Relaxed crystal structures

Co4Ni3Pt (P4/mmm), relaxed in r2SCAN:
{"group": "P4/mmm", "cell": {"a": 3.524, "c": 7.319}, "sites": [["Pt", "1a", 0, 0, 0], ["Ni", "1c", 0.5, 0.5, 0], ["Co", "4i", 0, 0.5, 0.259], ["Ni", "1b", 0, 0, 0.5], ["Ni", "1d", 0.5, 0.5, 0.5]]}

Co2Ni2Pt (I4/mmm), relaxed in r2SCAN:
{"group": "I4/mmm", "cell": {"a": 2.581, "c": 17.695}, "sites": [["Pt", "2a", 0, 0, 0], ["Co", "4e", 0, 0, 0.3911], ["Ni", "4e", 0, 0, 0.2027]]}

Co3Ni2Pt (Cmmm), relaxed in r2SCAN:
{"group": "Cmmm", "cell": {"a": 10.43, "b": 3.677, "c": 3.624}, "sites": [["Pt", "2a", 0, 0, 0], ["Co", "2c", 0.5, 0, 0.5], ["Co", "4g", 0.3264, 0, 0], ["Ni", "4h", 0.1717, 0, 0.5]]}

Co4Ni4Pt (I4/mmm), relaxed in r2SCAN:
{"group": "I4/mmm", "cell": {"a": 7.514, "c": 3.569}, "sites": [["Co", "8i", 0.3419, 0, 0], ["Ni", "8h", 0.3278, 0.3278, 0], ["Pt", "2a", 0, 0, 0]]}
